Relaxed structures from a DFT study of CH2F2 adsorbed on bare CoSi2(111), ending in a Si-Co-Si trilayer

They can include metastable forms and reference structures, such as a clean host or a free molecule. Learned potentials proposed many of the starting structures, and made any amorphous part.

A slab (CCo27F2H2Si54), relaxed in r2SCAN+rVV10 with the first 27 atoms held:
86
Lattice="11.2586 0 0 -5.6293 9.7502 0 0 0 25" pbc="T T F"
Si 0 0 5
Si 3.753 0 5
Si 7.506 0 5
Si -1.876 3.25 5
Si 1.876 3.25 5
Si 5.629 3.25 5
Si -3.753 6.5 5
Si 0 6.5 5
Si 3.753 6.5 5
Co 0 2.167 5.766
Co 3.753 2.167 5.766
Co 7.506 2.167 5.766
Co -1.876 5.417 5.766
Co 1.876 5.417 5.766
Co 5.629 5.417 5.766
Co -3.753 8.667 5.766
Co 0 8.667 5.766
Co 3.753 8.667 5.766
Si 1.876 1.083 6.532
Si 5.629 1.083 6.532
Si 9.382 1.083 6.532
Si 0 4.333 6.532
Si 3.753 4.333 6.532
Si 7.506 4.333 6.532
Si -1.876 7.583 6.532
Si 1.876 7.583 6.532
Si 5.629 7.583 6.532
Si 0.005 2.162 8.041
Si 3.756 2.161 8.041
Si 7.511 2.163 8.042
Si -1.872 5.414 8.041
Si 1.88 5.412 8.043
Si 5.636 5.414 8.042
Si -3.746 8.665 8.04
Si 0.001 8.664 8.041
Si 3.76 8.664 8.042
Co 1.881 1.079 8.845
Co 5.633 1.08 8.844
Co 9.388 1.08 8.845
Co 0.003 4.329 8.843
Co 3.758 4.328 8.842
Co 7.511 4.331 8.845
Co -1.873 7.58 8.845
Co 1.879 7.581 8.842
Co 5.638 7.582 8.843
Si -1.872 3.246 9.638
Si 1.88 3.246 9.633
Si 5.635 3.246 9.634
Si -3.748 6.497 9.641
Si 0.003 6.497 9.633
Si 3.758 6.498 9.621
Si -5.624 9.747 9.641
Si -1.873 9.747 9.639
Si 1.88 9.748 9.632
Si 1.886 1.075 11.141
Si 5.638 1.076 11.139
Si 9.393 1.077 11.14
Si 0.008 4.325 11.138
Si 3.764 4.324 11.139
Si 7.517 4.327 11.14
Si -1.867 7.577 11.14
Si 1.885 7.578 11.139
Si 5.644 7.579 11.137
Co -1.868 3.244 11.934
Co 1.885 3.244 11.928
Co 5.638 3.243 11.929
Co -3.744 6.495 11.939
Co 0.009 6.494 11.928
Co 3.763 6.495 11.91
Co -5.62 9.744 11.939
Co -1.868 9.744 11.936
Co 1.884 9.745 11.926
Si 0.006 2.164 12.591
Si 3.758 2.164 12.591
Si 7.512 2.162 12.587
Si -1.869 5.412 12.592
Si 1.884 5.414 12.576
Si 5.633 5.411 12.58
Si -3.747 8.663 12.596
Si 0.007 8.662 12.591
Si 3.756 8.662 12.578
H 4.433 6.908 15.316
F 3.451 5.197 15.645
F 2.469 7.17 15.592
C 3.616 6.518 15.929
H 3.777 6.626 17.004

A slab (CCo27F2H2Si54), relaxed in r2SCAN+rVV10 with the first 27 atoms held:
86
Lattice="11.2586 0 0 -5.6293 9.7502 0 0 0 25" pbc="T T F"
Si 0 0 5
Si 3.753 0 5
Si 7.506 0 5
Si -1.876 3.25 5
Si 1.876 3.25 5
Si 5.629 3.25 5
Si -3.753 6.5 5
Si 0 6.5 5
Si 3.753 6.5 5
Co 0 2.167 5.766
Co 3.753 2.167 5.766
Co 7.506 2.167 5.766
Co -1.876 5.417 5.766
Co 1.876 5.417 5.766
Co 5.629 5.417 5.766
Co -3.753 8.667 5.766
Co 0 8.667 5.766
Co 3.753 8.667 5.766
Si 1.876 1.083 6.532
Si 5.629 1.083 6.532
Si 9.382 1.083 6.532
Si 0 4.333 6.532
Si 3.753 4.333 6.532
Si 7.506 4.333 6.532
Si -1.876 7.583 6.532
Si 1.876 7.583 6.532
Si 5.629 7.583 6.532
Si 0.002 2.163 8.041
Si 3.759 2.164 8.043
Si 7.514 2.165 8.04
Si -1.873 5.411 8.041
Si 1.882 5.413 8.042
Si 5.636 5.413 8.041
Si -3.749 8.662 8.042
Si 0.007 8.664 8.043
Si 3.759 8.664 8.041
Co 1.879 1.08 8.842
Co 5.637 1.082 8.843
Co 9.386 1.08 8.845
Co 0.004 4.329 8.842
Co 3.759 4.331 8.844
Co 7.51 4.33 8.845
Co -1.872 7.579 8.842
Co 1.883 7.581 8.844
Co 5.634 7.58 8.845
Si -1.873 3.246 9.638
Si 1.881 3.248 9.631
Si 5.634 3.248 9.641
Si -3.749 6.496 9.637
Si 0.005 6.497 9.63
Si 3.758 6.497 9.638
Si -5.626 9.746 9.637
Si -1.871 9.748 9.623
Si 1.882 9.747 9.64
Si 1.884 1.077 11.139
Si 5.643 1.079 11.137
Si 9.391 1.077 11.141
Si 0.008 4.326 11.137
Si 3.765 4.329 11.139
Si 7.515 4.326 11.141
Si -1.868 7.575 11.139
Si 1.889 7.578 11.139
Si 5.639 7.577 11.14
Co -1.868 3.245 11.934
Co 1.884 3.245 11.924
Co 5.637 3.243 11.94
Co -3.745 6.494 11.933
Co 0.009 6.494 11.923
Co 3.762 6.495 11.934
Co -5.621 9.744 11.933
Co -1.865 9.746 11.913
Co 1.884 9.745 11.939
Si 0.007 2.163 12.589
Si 3.754 2.164 12.577
Si 7.513 2.164 12.594
Si -1.87 5.414 12.589
Si 1.882 5.413 12.585
Si 5.634 5.412 12.594
Si -3.744 8.665 12.586
Si 0.004 8.658 12.577
Si 3.757 8.663 12.594
H 5.606 1.08 15.013
F 3.765 1.227 15.788
F -0.701 9.104 15.77
C 5.023 0.71 15.862
H 5.45 0.966 16.833

A slab (CCo27F2H2Si54), relaxed in r2SCAN+rVV10 with the first 27 atoms held:
86
Lattice="11.2586 0 0 -5.6293 9.7502 0 0 0 25" pbc="T T F"
Si 0 0 5
Si 3.753 0 5
Si 7.506 0 5
Si -1.876 3.25 5
Si 1.876 3.25 5
Si 5.629 3.25 5
Si -3.753 6.5 5
Si 0 6.5 5
Si 3.753 6.5 5
Co 0 2.167 5.766
Co 3.753 2.167 5.766
Co 7.506 2.167 5.766
Co -1.876 5.417 5.766
Co 1.876 5.417 5.766
Co 5.629 5.417 5.766
Co -3.753 8.667 5.766
Co 0 8.667 5.766
Co 3.753 8.667 5.766
Si 1.876 1.083 6.532
Si 5.629 1.083 6.532
Si 9.382 1.083 6.532
Si 0 4.333 6.532
Si 3.753 4.333 6.532
Si 7.506 4.333 6.532
Si -1.876 7.583 6.532
Si 1.876 7.583 6.532
Si 5.629 7.583 6.532
Si 0.006 2.165 8.043
Si 3.759 2.165 8.041
Si 7.509 2.165 8.042
Si -1.872 5.413 8.041
Si 1.883 5.413 8.041
Si 5.635 5.412 8.04
Si -3.748 8.661 8.041
Si 0.005 8.662 8.042
Si 3.758 8.661 8.042
Co 1.883 1.08 8.842
Co 5.633 1.081 8.844
Co 9.386 1.081 8.842
Co 0.005 4.332 8.843
Co 3.759 4.331 8.845
Co 7.51 4.331 8.845
Co -1.872 7.579 8.845
Co 1.882 7.578 8.845
Co 5.635 7.576 8.843
Si -1.872 3.248 9.633
Si 1.882 3.248 9.633
Si 5.634 3.247 9.639
Si -3.748 6.496 9.641
Si 0.005 6.497 9.637
Si 3.758 6.496 9.641
Si -5.625 9.746 9.624
Si -1.871 9.746 9.635
Si 1.88 9.746 9.631
Si 1.889 1.077 11.139
Si 5.639 1.078 11.139
Si 9.391 1.077 11.139
Si 0.01 4.329 11.138
Si 3.765 4.328 11.141
Si 7.516 4.327 11.141
Si -1.866 7.576 11.14
Si 1.887 7.575 11.139
Si 5.64 7.572 11.137
Co -1.866 3.244 11.928
Co 1.885 3.244 11.927
Co 5.639 3.244 11.936
Co -3.744 6.493 11.938
Co 0.009 6.494 11.934
Co 3.762 6.494 11.939
Co -5.62 9.743 11.914
Co -1.866 9.745 11.93
Co 1.884 9.745 11.924
Si 0.007 2.16 12.578
Si 3.757 2.162 12.591
Si 7.514 2.161 12.59
Si -1.87 5.411 12.591
Si 1.881 5.412 12.591
Si 5.635 5.412 12.596
Si -3.747 8.665 12.582
Si 0.007 8.663 12.587
Si 3.758 8.666 12.578
H 5.634 9.024 15.297
F 9.856 0.667 15.58
F 0.758 1.085 15.686
C 11.063 0.143 15.929
H 5.424 9.673 16.998

A slab (CCo27F2H2Si54), relaxed in r2SCAN+rVV10 with the first 27 atoms held:
86
Lattice="11.2586 0 0 -5.6293 9.7502 0 0 0 25" pbc="T T F"
Si 0 0 5
Si 3.753 0 5
Si 7.506 0 5
Si -1.876 3.25 5
Si 1.876 3.25 5
Si 5.629 3.25 5
Si -3.753 6.5 5
Si 0 6.5 5
Si 3.753 6.5 5
Co 0 2.167 5.766
Co 3.753 2.167 5.766
Co 7.506 2.167 5.766
Co -1.876 5.417 5.766
Co 1.876 5.417 5.766
Co 5.629 5.417 5.766
Co -3.753 8.667 5.766
Co 0 8.667 5.766
Co 3.753 8.667 5.766
Si 1.876 1.083 6.532
Si 5.629 1.083 6.532
Si 9.382 1.083 6.532
Si 0 4.333 6.532
Si 3.753 4.333 6.532
Si 7.506 4.333 6.532
Si -1.876 7.583 6.532
Si 1.876 7.583 6.532
Si 5.629 7.583 6.532
Si 0.003 2.167 8.041
Si 3.757 2.165 8.043
Si 7.512 2.167 8.041
Si -1.871 5.41 8.04
Si 1.881 5.413 8.04
Si 5.635 5.413 8.04
Si -3.748 8.661 8.042
Si 0.006 8.661 8.043
Si 3.758 8.664 8.042
Co 1.879 1.081 8.842
Co 5.636 1.081 8.842
Co 9.387 1.082 8.843
Co 0.005 4.331 8.845
Co 3.758 4.331 8.844
Co 7.511 4.332 8.845
Co -1.871 7.575 8.843
Co 1.882 7.579 8.845
Co 5.634 7.579 8.845
Si -1.872 3.249 9.64
Si 1.881 3.248 9.635
Si 5.634 3.248 9.635
Si -3.749 6.496 9.641
Si 0.006 6.496 9.641
Si 3.758 6.497 9.639
Si -5.627 9.747 9.632
Si -1.873 9.745 9.618
Si 1.882 9.747 9.632
Si 1.885 1.079 11.139
Si 5.642 1.078 11.139
Si 9.393 1.08 11.138
Si 0.01 4.327 11.14
Si 3.763 4.329 11.139
Si 7.516 4.328 11.141
Si -1.866 7.571 11.137
Si 1.887 7.576 11.139
Si 5.639 7.576 11.139
Co -1.868 3.245 11.936
Co 1.886 3.245 11.93
Co 5.638 3.245 11.93
Co -3.744 6.494 11.94
Co 0.009 6.494 11.94
Co 3.762 6.495 11.935
Co -5.622 9.746 11.926
Co -1.867 9.742 11.906
Co 1.887 9.746 11.926
Si 0.007 2.163 12.591
Si 3.759 2.16 12.578
Si 7.51 2.163 12.591
Si -1.871 5.412 12.598
Si 1.884 5.413 12.593
Si 5.634 5.413 12.593
Si -3.749 8.666 12.575
Si 0.008 8.666 12.576
Si 3.759 8.664 12.587
H -1.88 8.71 15.277
F 2.639 0.586 15.632
F 4.843 0.597 15.629
C -1.884 9.596 15.918
H -1.881 9.369 16.986

A slab (CCo27F2H2Si54), relaxed in rev-vdW-DF2 with the first 27 atoms held:
86
Lattice="11.3464 0 0 -5.6732 9.8263 0 0 0 25.195" pbc="T T F"
Si 0 0 5.039
Si 3.782 0 5.039
Si 7.564 0 5.039
Si -1.891 3.275 5.039
Si 1.891 3.275 5.039
Si 5.673 3.275 5.039
Si -3.782 6.551 5.039
Si 0 6.551 5.039
Si 3.782 6.551 5.039
Co 0 2.184 5.811
Co 3.782 2.184 5.811
Co 7.565 2.184 5.811
Co -1.891 5.459 5.811
Co 1.891 5.459 5.811
Co 5.673 5.459 5.811
Co -3.782 8.735 5.811
Co 0 8.735 5.811
Co 3.782 8.735 5.811
Si 1.891 1.091 6.583
Si 5.673 1.091 6.583
Si 9.455 1.091 6.583
Si 0 4.367 6.583
Si 3.782 4.367 6.583
Si 7.564 4.367 6.583
Si -1.891 7.642 6.583
Si 1.891 7.642 6.583
Si 5.673 7.642 6.583
Si 0.005 2.18 8.102
Si 3.785 2.18 8.102
Si 7.568 2.182 8.103
Si -1.888 5.456 8.103
Si 1.895 5.455 8.104
Si 5.678 5.457 8.102
Si -3.778 8.731 8.102
Si 0.003 8.732 8.103
Si 3.788 8.732 8.103
Co 1.895 1.087 8.917
Co 5.676 1.09 8.916
Co 9.461 1.09 8.916
Co 0.003 4.363 8.915
Co 3.786 4.364 8.915
Co 7.568 4.365 8.918
Co -1.888 7.64 8.917
Co 1.895 7.64 8.915
Co 5.678 7.64 8.917
Si -1.887 3.273 9.726
Si 1.895 3.272 9.724
Si 5.677 3.273 9.727
Si -3.778 6.548 9.729
Si 0.004 6.547 9.722
Si 3.786 6.548 9.723
Si -5.669 9.823 9.729
Si -1.887 9.823 9.728
Si 1.895 9.824 9.72
Si 1.9 1.085 11.233
Si 5.68 1.087 11.232
Si 9.465 1.087 11.232
Si 0.007 4.36 11.231
Si 3.792 4.361 11.231
Si 7.573 4.362 11.234
Si -1.883 7.637 11.233
Si 1.9 7.637 11.231
Si 5.683 7.636 11.232
Co -1.884 3.271 12.039
Co 1.898 3.27 12.035
Co 5.68 3.27 12.039
Co -3.774 6.546 12.043
Co 0.008 6.545 12.033
Co 3.789 6.546 12.036
Co -5.666 9.82 12.043
Co -1.883 9.821 12.041
Co 1.897 9.822 12.029
Si 0.004 2.181 12.729
Si 3.786 2.181 12.729
Si 7.569 2.179 12.726
Si -1.885 5.456 12.729
Si 1.895 5.455 12.722
Si 5.676 5.455 12.725
Si -3.778 8.731 12.731
Si 0.007 8.73 12.729
Si 3.782 8.732 12.721
H 4.111 6.588 15.455
F 2.657 7.929 15.841
F 2.363 5.728 15.971
C 3.272 6.742 16.152
H 3.564 6.764 17.212

A slab (CCo27F2H2Si54), relaxed in vdW-DF2 with the first 27 atoms held:
86
Lattice="11.6053 0 0 -5.8027 10.0505 0 0 0 25.77" pbc="T T F"
Si 0 0 5.154
Si 3.869 0 5.154
Si 7.737 0 5.154
Si -1.934 3.35 5.154
Si 1.934 3.35 5.154
Si 5.802 3.35 5.154
Si -3.869 6.7 5.154
Si 0 6.7 5.154
Si 3.869 6.7 5.154
Co 0 2.234 5.944
Co 3.869 2.234 5.944
Co 7.737 2.234 5.944
Co -1.934 5.584 5.944
Co 1.934 5.584 5.944
Co 5.802 5.584 5.944
Co -3.869 8.934 5.944
Co 0 8.934 5.944
Co 3.869 8.934 5.944
Si 1.934 1.116 6.733
Si 5.802 1.116 6.733
Si 9.671 1.116 6.733
Si 0 4.466 6.733
Si 3.869 4.466 6.733
Si 7.737 4.466 6.733
Si -1.934 7.817 6.733
Si 1.934 7.817 6.733
Si 5.802 7.817 6.733
Si 0.006 2.229 8.281
Si 3.872 2.228 8.281
Si 7.742 2.23 8.282
Si -1.929 5.581 8.281
Si 1.938 5.58 8.283
Si 5.809 5.581 8.282
Si -3.862 8.931 8.28
Si 0.003 8.931 8.281
Si 3.875 8.931 8.282
Co 1.939 1.112 9.126
Co 5.807 1.113 9.124
Co 9.677 1.114 9.126
Co 0.004 4.463 9.124
Co 3.873 4.462 9.123
Co 7.742 4.465 9.127
Co -1.93 7.814 9.126
Co 1.938 7.815 9.123
Co 5.81 7.816 9.124
Si -1.93 3.347 9.969
Si 1.938 3.347 9.966
Si 5.807 3.346 9.966
Si -3.863 6.698 9.972
Si 0.004 6.697 9.966
Si 3.873 6.698 9.957
Si -5.798 10.048 9.972
Si -1.929 10.047 9.971
Si 1.938 10.048 9.966
Si 1.946 1.109 11.502
Si 5.812 1.109 11.5
Si 9.683 1.11 11.502
Si 0.01 4.459 11.5
Si 3.88 4.459 11.5
Si 7.748 4.461 11.502
Si -1.923 7.811 11.502
Si 1.945 7.811 11.5
Si 5.817 7.812 11.499
Co -1.925 3.344 12.326
Co 1.943 3.344 12.321
Co 5.812 3.342 12.322
Co -3.858 6.695 12.329
Co 0.009 6.694 12.322
Co 3.88 6.695 12.309
Co -5.793 10.044 12.33
Co -1.924 10.045 12.329
Co 1.942 10.046 12.32
Si 1.94 5.581 13.045
Si 5.806 5.578 13.046
Si 3.869 8.931 13.046
Si 0.004 2.232 13.056
Si 3.873 2.233 13.057
Si 7.742 2.23 13.053
Si -1.928 5.58 13.056
Si -3.863 8.931 13.058
Si 0.007 8.929 13.057
H 4.542 7.011 15.898
F 2.579 7.378 16.217
F 3.498 5.318 16.259
C 3.731 6.663 16.538
H 3.914 6.766 17.606
